Relaxed point defects in In2Na2Te3 (C2/m)

Each is one defect in a periodic cell, named by the atoms that it adds and removes. Nearby atoms may have rearranged, and its site needn't be the most stable one. Unless it was free, the lattice is the bulk crystal's, which may come from another functional.

One Te vacancy (In20Na20Te29), relaxed in r2SCAN:
69
Lattice="0 -13.3878 0 10.2976 -13.3878 -9.1093 9.0062 6.6939 9.0956" pbc="T T T"
In 10.287 -15.574 -7.747
In 10.871 -24.168 -7.584
Te 11.473 -17.954 -6.688
Te 7.863 -20.048 -6.62
Te 7.659 -15.472 -6.647
Te 11.742 -13.394 -6.642
Te 8.105 -11.005 -6.575
Na 8.994 -17.691 -4.571
Na 5.143 -15.721 -4.55
Na 12.875 -15.703 -4.591
Na 9.06 -13.349 -4.603
Na 5.247 -11.025 -4.564
Na 12.827 -19.959 -4.492
Na 12.965 -11.292 -4.472
Na 5.162 -6.725 -4.531
Na 8.838 -8.906 -4.369
Te 6.372 -13.372 -2.551
Te 14.158 -8.894 -2.571
Te 10.236 -6.674 -2.552
Te 6.487 -17.915 -2.494
Te 14.212 -17.924 -2.471
Te 10.349 -15.519 -2.502
Te 10.333 -11.184 -2.504
Te 14.073 -13.428 -2.431
Te 6.39 -8.826 -2.296
In 11.58 -17.827 -1.385
In 7.719 -15.591 -1.398
In 15.506 -15.641 -1.369
In 7.715 -11.171 -1.358
In 15.429 -11.151 -1.391
In 11.579 -8.895 -1.378
In 3.853 -4.499 -1.39
In 3.715 -8.985 -1.227
Na 3.864 -13.404 -0.057
Na 15.503 -6.695 -0.066
Na 11.602 -13.387 0.016
Na 7.668 -6.762 0.011
In 15.545 -15.623 1.383
In 7.706 -11.175 1.397
In 15.481 -11.13 1.37
In 11.612 -8.898 1.379
In 3.823 -4.574 1.368
In 11.592 -4.493 1.372
In 7.721 -2.237 1.363
In 3.21 -9.251 1.531
Te 5.055 -11.312 2.44
Te 12.841 -11.238 2.449
Te 8.937 -4.588 2.422
Te 9.071 -13.411 2.534
Te 8.973 -8.847 2.479
Te 4.819 -6.981 2.498
Te 13.02 -6.679 2.474
Te 5.115 -2.3 2.504
Te 12.892 -2.194 2.465
Na 10.324 -11.074 4.54
Na 6.38 -8.978 4.465
Na 6.428 -4.474 4.531
Na 10.314 -2.37 4.52
Na 6.384 -0.051 4.529
Na 10.284 -6.686 4.558
Te 11.642 -4.56 6.488
Te 11.513 -0.019 6.55
Te 7.708 2.259 6.488
Te 11.633 -8.856 6.616
Te 7.793 -2.173 6.591
Te 7.645 -6.6 6.705
In 8.996 4.504 7.701
In 9.119 -4.415 7.855
Na 8.914 0.226 8.655
